Relaxed structures: amorphous Zn49Sn39Zr12 oxide

A learned potential made each cell by melting and quenching, and DFT then relaxed it at 0 K.

A cell of the glass, with its volume free (O62Sn16Zn20Zr5), relaxed in r2SCAN+rVV10:
103
Lattice="10.8769 0 0 0 10.8769 0 0 0 10.8769" pbc="T T T"
O 2.32 0.475 0.242
O 7.345 2.05 0.378
Sn 8.491 8.507 0.543
O 6.807 4.647 0.604
O 1.945 6.851 0.784
O 4.371 2.428 0.851
Zn 5.809 6.227 0.908
O 3.731 9.268 0.88
O 9.543 6.892 0.975
Zn 0.548 3.128 1.192
O 4.117 5.225 1.248
Zr 4.03 0.468 1.402
Zn 7.437 0.499 1.524
O 0.784 9.29 1.464
O 8.968 10.181 1.541
O 6.899 7.762 1.612
Sn 7.643 3.445 1.911
O 9.698 3.669 1.903
Sn 2.466 8.289 2.087
O 5.772 10.486 2.169
Zn 9.673 5.586 2.322
Sn 3.862 3.666 2.399
O 1.788 3.691 2.629
Zn 10.442 10.108 2.81
O 0.371 1.057 2.93
O 4.31 7.694 2.872
O 8.006 1.769 2.997
O 3.54 1.603 3.186
O 5.703 3.246 3.228
Sn 6.04 8.696 3.158
O 7.986 4.902 3.496
O 2.516 9.974 3.528
Zn 9.816 2.215 3.554
O 2.026 7.334 3.853
O 10.708 5.754 3.96
O 3.598 4.833 4.083
O 7.459 9.66 4.132
Sn 1.885 0.939 4.205
O 10.63 9.03 4.364
Zn 7.308 0.822 4.54
Zr 1.386 4.46 4.498
Zn 6.58 3.953 4.744
Sn 3.887 6.711 4.749
O 5.887 7.305 4.684
Zn 4.505 2.215 4.848
O 10.294 3.435 5.006
O 9.27 0.541 5.155
Sn 9.121 5.335 5.161
Sn 1.614 8.832 5.18
O 2.283 2.606 5.29
O 5.571 0.669 5.439
O 8.591 7.331 5.533
Zr 9.003 9.415 5.463
O 7.454 2.497 5.877
O 2.182 5.758 5.87
O 3.566 8.513 5.874
O 1.497 10.752 5.901
O 7.127 5.13 6.116
Zn 9.347 2.202 6.323
Sn 6.809 7.167 6.505
O 4.808 3.321 6.591
Zn 4.892 9.966 6.572
O 9.93 5.362 6.94
O 4.834 6.393 6.874
O 0.893 7.981 6.855
O 6.712 9.118 6.943
Zn 2.92 3.008 7.242
Sn 6.144 1.738 7.27
Zn 0.294 0.193 7.4
O 9.554 9.702 7.386
Sn 0.903 6.021 7.48
O 4.388 0.766 7.636
O 1.33 4.088 7.707
Zn 3.497 7.637 7.739
O 10.272 1.761 7.909
Sn 5.701 4.828 7.883
O 7.543 0.851 8.362
O 7.138 6.273 8.393
Zn 10.751 8.585 8.47
Zn 7.886 9.879 8.454
O 3.993 9.259 8.62
O 2.173 1.9 8.654
O 6.607 3.219 8.672
Zn 8.905 5.47 8.693
O 2.373 6.555 8.781
O 10.529 6.685 9.045
O 1.227 10.196 9.002
Sn 3.158 0.257 9.169
Sn 0.44 2.992 9.152
O 4.346 4.387 9.288
Zn 8.322 2.29 9.508
O 9.493 3.841 9.493
O 7.098 9.064 10.065
O 9.847 9.261 10.101
O 4.789 7.002 10.287
Sn 5.094 8.942 10.289
O 4.895 0.155 10.356
Zr 3.027 5.499 10.411
Zn 5.679 3.218 10.506
O 1.429 4.183 10.579
O 10.78 1.719 10.765
Zn 0.281 6.842 10.822
Zr 0.384 10.646 10.867

A cell of the glass, with its volume free (O62Sn16Zn20Zr5), relaxed in r2SCAN+rVV10:
103
Lattice="10.918 0 0 0 10.918 0 0 0 10.918" pbc="T T T"
O 7.636 1.278 0.023
O 0.66 8.671 0.035
O 9.949 3.824 0.308
O 4.068 4.212 0.413
O 8.448 9.291 0.558
Zn 2.967 10.361 0.829
O 3.148 8.472 0.949
Sn 5.835 0.935 1.027
O 6.157 7.927 1.033
Zn 8.206 2.949 1.078
O 1.539 5.414 1.05
O 1.478 2.639 1.184
Zn 7.162 6.156 1.437
Sn 1.495 7.444 1.518
O 3.868 1.234 1.589
O 10.296 7.047 1.644
O 6.432 2.631 2
Sn 0.108 4.083 1.991
Zn 3.343 5.023 2.02
O 1.562 0.045 2.12
Zn 4.499 7.897 2.195
Zr 7.383 9.014 2.416
O 6.527 10.728 2.502
O 9.391 2.993 2.607
O 5.788 5.427 2.678
O 3.077 6.734 2.899
Sn 2.335 1.7 2.962
Zn 0.32 10.061 3.145
O 3.54 3.402 3.172
O 7.929 6.929 3.206
O 9.239 9.331 3.333
O 0.885 8.179 3.365
Sn 5.52 3.545 3.511
O 10.866 5.391 3.591
Sn 9.928 7.265 3.641
O 0.959 3.006 3.667
O 5.705 8.269 3.72
Zn 8.725 2.823 4.31
Sn 6.126 6.471 4.508
Zn 2.358 7.679 4.568
O 2.635 0.785 4.724
O 7.318 4.097 4.741
O 5.58 2.182 5.036
O 0.128 10.423 5.019
Zn 9.192 10.495 4.966
Zr 0.959 4.327 5.145
O 4.94 4.811 5.164
O 1.988 6.033 5.475
O 9.765 7.17 5.618
Zn 4.251 1.006 5.652
O 8.475 1.356 5.659
O 10.023 3.809 5.797
O 2.674 9.015 5.917
Zn 8.811 5.315 6.1
O 7.221 6.493 6.16
O 8.063 9.58 6.216
O 4.68 7.025 6.271
Sn 1.567 10.717 6.32
Sn 6.217 3.504 6.464
O 2.432 3.71 6.458
Zn 4.522 8.863 6.521
O 5.316 10.537 6.547
Sn 3.478 5.426 6.737
O 0.516 1.486 6.964
Sn 7.146 0.205 7.062
Sn 9.625 2.32 7.188
Zr 8.637 7.931 7.329
O 3.131 0.865 7.392
O 7.931 3.594 7.542
O 5.961 1.797 7.701
Zn 1.987 2.434 7.834
O 5.105 4.567 7.807
Zn 5.945 6.444 7.825
O 9.005 6.067 7.947
O 1.166 9.645 8.014
Zn 2.306 8.139 8.098
O 8.656 0.906 8.259
O 2.495 6.263 8.311
O 6.912 8.016 8.4
O 10.278 3.354 8.738
O 4.134 9.112 8.67
Zr 4.494 0.231 8.826
O 9.39 8.937 9.015
O 6.661 10.465 9.016
Zn 6.886 2.411 9.329
O 1.939 3.33 9.525
Zr 9.072 4.864 9.53
O 5.102 6.595 9.671
Zn 1.543 5.306 9.761
Zn 0.945 10.303 9.794
O 10.717 6.138 9.869
Sn 5.672 8.469 9.99
Sn 8.646 10.681 9.979
O 2.674 0.573 10.069
O 5.021 1.862 10.162
Zn 5.477 4.847 10.237
Zn 0.126 2.374 10.31
O 7.251 4.018 10.33
O 10.451 0.551 10.373
Sn 9.768 7.749 10.72
O 8.243 6.382 10.805
Sn 3.163 2.492 10.901
O 5.015 10.241 10.897

A cell of the glass, with its volume free (O62Sn16Zn20Zr5), relaxed in r2SCAN+rVV10:
103
Lattice="10.8142 0 0 0 10.8142 0 0 0 10.8142" pbc="T T T"
O 5.467 7.968 0.044
O 8.838 3.478 0.093
Sn 10.417 7.354 0.281
O 3.339 9.556 0.477
O 1.55 0.854 0.731
O 5.982 3.435 0.748
Zn 10.712 3.797 0.651
O 6.586 10.285 0.798
O 8.673 8.155 0.91
Sn 7.666 4.775 0.993
O 9.666 5.7 1.179
Sn 1.509 9.684 1.317
Zn 6.528 1.556 1.382
O 3.703 5.582 1.399
Zn 5.16 6.875 1.563
O 1.095 7.634 1.649
Zn 3.192 1.195 1.726
Zn 4.921 9.766 1.705
Sn 8.5 10.02 1.727
Zn 4.454 3.897 1.946
O 6.688 5.976 2.269
O 8.161 1.152 2.415
Zn 2.368 6.444 2.407
O 10.436 9.911 2.497
O 4.995 0.866 2.563
O 2.875 2.923 2.591
O 10.639 3.71 2.585
O 8 3.857 2.799
O 4.313 8.192 2.793
O 2.327 10.336 3.047
Zn 10.18 5.612 3.051
O 7.463 9.377 3.361
O 0.347 1.638 3.646
Zr 9.184 2.474 3.731
O 5.287 3.827 3.699
O 1.298 5.6 3.786
Sn 1.426 3.461 3.866
Zn 6.812 0.231 4.13
Sn 0.673 10.577 4.144
Zn 4.335 2.137 4.153
Zr 6.755 4.978 4.167
O 8.884 6.059 4.4
Zn 8.026 7.855 4.423
Sn 4.654 8.034 4.708
O 6.253 6.873 4.843
O 8.612 0.86 4.964
O 5.729 1.334 5.34
O 2.852 2.997 5.264
O 10.634 3.575 5.253
Zn 1.25 6.938 5.325
O 0.903 8.95 5.314
O 7.988 3.639 5.359
O 3.184 7.086 5.493
O 5.571 9.358 5.839
O 0.235 0.542 6.081
O 3.153 0.133 6.199
Sn 9.403 5.002 6.182
O 8.456 8.664 6.157
Zn 6.54 2.771 6.454
O 5.361 4.478 6.485
O 10.736 6.419 6.623
Zr 8.97 10.58 6.582
Zn 0.412 2.397 6.806
Sn 4.996 0.177 6.941
Sn 3.511 3.688 7.061
Zn 6.747 8.27 7.118
Zr 1.654 9.964 7.065
O 7.97 6.032 7.205
O 2.296 5.24 7.323
O 7.058 0.138 7.469
Zn 3.278 6.849 7.517
O 4.757 2.065 7.771
O 10.018 3.864 7.845
Zn 9.607 7.655 7.76
O 1.976 2.688 7.936
O 2.94 8.755 7.907
O 10.39 9.502 7.887
O 5.266 7.207 7.969
O 9.338 1.094 8.106
Zr 6.298 5.492 8.163
O 7.107 3.441 8.307
Zn 0.74 5.221 8.518
O 1.558 0.271 8.818
O 7.71 8.639 8.858
O 5.051 10.149 8.902
Sn 8.845 2.737 9.108
O 4.496 4.443 9.052
O 10.363 6.59 9.299
Sn 10.504 10.775 9.515
Sn 5.392 2.735 9.64
O 2.826 6.913 9.644
Sn 7.007 10.408 9.56
Sn 3.968 8.536 9.661
Sn 1.888 2.061 9.864
O 6.959 1.555 10.008
O 10.647 1.998 10.01
O 7.086 5.687 10.086
O 1.473 4.102 10.333
Zn 3.12 5.209 10.36
Zn 7.307 7.584 10.445
O 3.771 2.063 10.606
O 0.373 9.182 10.551
O 8.848 10.675 10.582

A cell of the glass, with its volume free (O62Sn16Zn20Zr5), relaxed in r2SCAN+rVV10:
103
Lattice="10.8443 0 0 0 10.8443 0 0 0 10.8443" pbc="T T T"
O 6.401 9.203 0.147
O 8.9 7.667 0.416
Zn 3.082 7.9 0.415
O 7.688 0.758 0.469
O 1.163 3.893 0.546
Sn 0.94 10.304 0.461
O 2.776 5.996 0.669
O 4.137 1.624 0.978
O 5.89 3.618 0.952
Zn 3.953 3.598 1.241
O 9.814 9.995 1.221
O 10.407 1.865 1.27
O 1.199 8.464 1.301
O 10.675 6.21 1.382
Zn 6.063 1.66 1.518
O 8.642 4.758 1.536
O 5.692 6.942 1.54
Sn 6.75 5.25 1.654
O 3.816 9.063 1.819
Zn 8.955 0.91 2.071
Sn 1.505 5.347 2.092
Sn 5.84 8.924 2.127
O 1.538 0.125 2.238
Sn 10.015 7.961 2.221
Zn 3.6 0.212 2.307
O 5.657 0.046 2.638
Zr 1.141 2.252 2.698
O 2.947 3.896 2.807
O 7.848 8.586 2.887
Zn 2.263 8.443 2.994
O 0.461 4.106 3.341
Zn 9.521 4.817 3.288
O 1.622 6.686 3.541
O 5.733 2.736 3.598
O 6.649 5.454 3.656
O 2.796 1.455 3.754
O 9.352 6.708 3.844
O 8.186 0.632 3.86
O 10.611 9.049 3.917
O -0.001 1.436 4.146
O 8.578 3.365 4.122
O 5.594 8.4 4.072
Zn 6.225 0.88 4.317
Zn 1.04 10.536 4.407
Zr 7.327 7.234 4.536
Sn 3.898 2.907 4.562
O 2.818 9.402 4.6
Zn 8.888 9.805 4.554
Sn 6.852 3.917 5.014
Zn 1.645 5.411 5.113
Sn 9.182 1.843 5.33
Sn 4.146 8.056 5.42
Zn 10.359 7.584 5.458
O 4.72 1.151 5.612
O 2.255 3.547 5.655
O 3.258 6.364 5.651
O 4.998 4.016 5.85
O 8.338 8.387 5.898
O 7.303 2.244 6.145
O 7.901 5.392 6.072
O 5.885 7.112 6.111
Zn 3.254 0.008 6.162
O 9.36 0.04 6.341
O 1.317 0.321 6.394
O 0.223 5.927 6.383
O 10.243 3.097 6.537
Zr 1.384 2.317 7.038
O 0.289 8.557 6.991
O 4.045 9.267 7.006
Zn 4.083 5.348 7.078
Zn 5.692 1.701 7.216
Zn 7.86 9.635 7.36
Sn 7.034 6.403 7.631
Zr 10.127 4.78 7.715
O 3.112 1.785 7.892
Sn 10.796 10.309 7.874
Zn 1.197 7.239 7.968
O 6.437 10.792 8.056
O 5.582 5.27 8.287
O 2.669 6.059 8.263
O 10.818 1.364 8.549
O 8.795 6.09 8.513
O 1.049 3.685 8.584
O 6.832 8.145 8.59
Zr 4.997 9.325 8.777
O 9.003 10.026 8.955
O 5.629 2.26 9.121
O 0.248 6 9.431
O 0.942 9.538 9.489
Zn 7.002 1.022 9.577
O 9.456 3.819 9.698
Sn 3.622 1.68 9.83
Zn 5.782 4.101 9.771
Sn 2.081 5.04 9.836
O 4.258 7.775 9.779
O 4.001 10.605 9.798
O 3.638 3.749 10.1
Sn 0.064 2.534 10.241
Zn 5.978 7.173 10.387
O 7.12 5.616 10.474
O 1.696 1.317 10.626
Sn 9.305 5.716 10.621
Sn 8.342 9.53 10.728

A cell of the glass, with its volume free (O60Sn15Zn20Zr5), relaxed in r2SCAN+rVV10:
100
Lattice="10.6248 0 0 0 10.6248 0 0 0 10.6248" pbc="T T T"
O 3.863 6.802 0.078
Zn 7.193 4.569 0.415
O 0.791 8.709 0.356
O 8.53 0.544 0.583
O 5.514 0.277 0.857
Sn 4.561 2.182 0.889
Sn 2.038 10.186 1.09
O 3.587 4.021 1.197
Zn 9.931 1.493 1.382
Zr 7.188 9.825 1.441
O 8.498 3.349 1.533
O 1.437 5.575 1.586
Zn 0.455 7.373 1.601
Zn 4.515 7.811 1.558
O 6.443 7.929 1.605
Sn 10.158 4.557 1.691
O 0.561 2.798 2.002
O 9.407 6.465 1.965
O 3.083 1.195 2.065
O 6.878 5.193 2.309
O 3.43 9.279 2.455
O 0.608 0.097 2.585
O 5.446 2.253 2.679
Zr 7.689 6.997 2.925
O 8.468 9.108 2.926
Sn 3.122 4.82 2.984
O 4.076 6.615 3.061
Sn 7.058 3.341 3.152
Sn 4.464 0.294 3.444
O 6.241 10.079 3.415
Sn 1.473 1.708 3.477
O 0.799 7.849 3.483
O 8.194 1.603 3.596
Zn 10.296 9.389 3.665
O 10.258 4.554 3.776
Zn 2.689 8.031 3.881
O 2.774 3.103 4.062
O 4.957 4.457 4.198
O 2.157 5.795 4.444
O 2.634 0.213 4.593
Zn 9.349 2.953 4.662
Sn 0.258 6.22 4.733
O 6.632 6.918 4.665
O 9.03 6.907 4.821
Zr 7.815 10.577 4.834
O 7.664 3.964 4.956
O 5.124 1.295 5.119
O 0.288 1.933 5.064
Sn 4.782 6.326 5.096
O 3.996 8.164 5.302
O 9.585 9.838 5.377
Zr 4.337 3.126 5.653
O 7.981 1.415 6.329
Zn 1.183 3.047 6.347
O 3.653 5.07 6.331
O 0.895 7.379 6.291
Sn 7.808 6.448 6.354
O 6.841 9.54 6.449
Sn 2.648 0.209 6.615
O 2.865 2.198 6.758
Zn 7.58 3.323 6.934
O 0.717 4.808 6.866
Zn 4.98 8.713 6.899
Zn 10.399 8.906 6.92
Zn 6.036 0.906 7.013
O 5.885 6.398 7.008
O 5.682 2.963 7.198
O 8.671 4.914 7.264
Sn 2.203 6.147 7.266
O 4.357 10.497 7.483
Zn 9.449 1.252 7.626
O 1.451 9.746 7.669
O 8.611 7.612 7.796
O 3.553 7.517 7.919
O 0.391 2.284 7.994
O 9.444 10.099 8.302
Sn 7.585 9.285 8.424
Zr 10.12 4.155 8.631
O 8.602 2.793 8.79
O 6.652 0.431 8.873
Zn 4.8 3.23 8.856
O 3.853 4.895 8.941
O 5.768 8.517 8.916
Sn 5.086 6.593 9.019
O 1.418 6.487 9.131
Zn 2.167 8.423 9.183
Zn 1.696 1.996 9.492
Zn 4.82 10.378 9.534
O 3.655 1.861 9.742
O 6.79 5.88 9.734
O 1.186 3.86 9.896
Zn 8.497 6.831 9.873
Zn 7.533 1.766 10.022
O 3.222 9.627 10.242
Zn 9.995 9.912 10.192
O 9.492 5.166 10.326
O 6.068 3.034 10.446
Sn 2.507 5.266 10.44
O 8.274 8.719 10.36
O 0.758 0.733 10.613

A cell of the glass, with its volume free (O59Sn16Zn19Zr4), relaxed in r2SCAN+rVV10:
98
Lattice="10.7643 0 0 0 10.7643 0 0 0 10.7643" pbc="T T T"
O 1.429 1.128 0.151
O 10.309 3.21 0.154
O 7.379 8.893 0.207
O 4.965 7.81 0.349
O 1.862 6.955 0.434
Zn 8.887 10.072 0.422
Zn 8.372 2.837 0.469
Sn 0.596 5.137 0.459
Sn 3.379 0.871 0.723
Zn 5.355 3.565 0.652
Zn 1.436 8.957 0.754
Zr 6.89 7.072 1.102
O 5.222 0.092 1.232
O 10.31 8.984 1.209
Sn 3.657 6.482 1.314
O 9.045 1.036 1.4
Sn 0.17 1.642 1.565
O 2.652 10.071 1.803
O 10.521 5.576 2.213
O 5.425 5.972 2.31
O 8.551 3.409 2.431
O 3.482 1.889 2.531
O 5.793 3.236 2.462
O 2.537 5.289 2.511
O 7.923 6.214 2.603
O 0.915 3.093 2.669
Zn 4.536 9.572 2.655
O 3.538 7.832 2.891
O 6.295 8.505 2.923
Zn 10.52 9.374 3.053
O 0.572 0.398 3.199
Zn 8.353 1.426 3.237
Zn 2.812 3.59 3.261
Zn 9.492 6.968 3.301
Sn 7.084 4.508 3.389
O 6.737 0.49 3.516
Zn 2.455 0.45 3.671
Sn 10.258 4.102 3.665
Sn 5.247 1.794 3.831
Zn 1.82 6.381 4.087
Sn 4.99 7.069 4.103
O 0.295 7.758 4.151
O 9.138 10.311 4.192
O 4.234 0.05 4.367
Sn 7.237 9.448 4.51
O 9.629 2.344 4.586
O 8.66 4.711 4.79
O 6.663 2.932 4.911
O 6.15 5.598 4.873
O 8.477 7.86 4.926
O 3.967 3.088 4.97
O 0.711 4.902 5.08
O 3.453 6.318 5.196
Sn 10.6 0.672 5.261
O 1.664 1.572 5.302
O 5.671 8.353 5.45
Zn 7.77 6.224 5.97
Zn 5.464 4.195 6.116
Sn 10.246 8.17 6.111
O 0.62 9.855 6.174
Zn 4.877 10.075 6.179
O 6.815 10.483 6.208
Zr 8.385 3.029 6.344
Zr 2.812 2.473 6.63
O 9.325 1.149 6.731
Zn 3.091 7.312 6.758
O 9.453 6.449 6.865
O 1.095 7.237 7.034
O 3.474 9.158 7.11
O 7.17 4.667 7.186
Zr 0.244 5.239 7.224
O 4.13 1.047 7.408
O 9.831 3.696 7.541
O 7.141 1.987 7.623
O 2.03 4.064 7.599
O 9.075 9.087 7.565
Sn 7.988 0.06 7.794
O 4.606 3.613 7.877
O 1.582 1.37 8.101
Sn 2.56 10.407 8.26
O 3.293 6.537 8.554
Sn 5.537 1.936 8.777
Zn 10.364 9.707 8.839
Zn 7.328 4.81 9.031
O 6.275 10.762 9.03
Sn 3.356 4.67 9.119
Zn 1.542 7.263 9.112
O 0.213 5.787 9.349
O 1.297 9.212 9.387
O 9.143 0.254 9.476
Zn 0.81 2.505 9.476
O 3.707 10.308 9.897
O 6.809 3.068 10.116
O 4.218 2.289 10.283
O 1.983 3.927 10.392
O 7.493 5.817 10.539
Sn 5.56 9.61 10.486
O 4.441 5.113 10.745
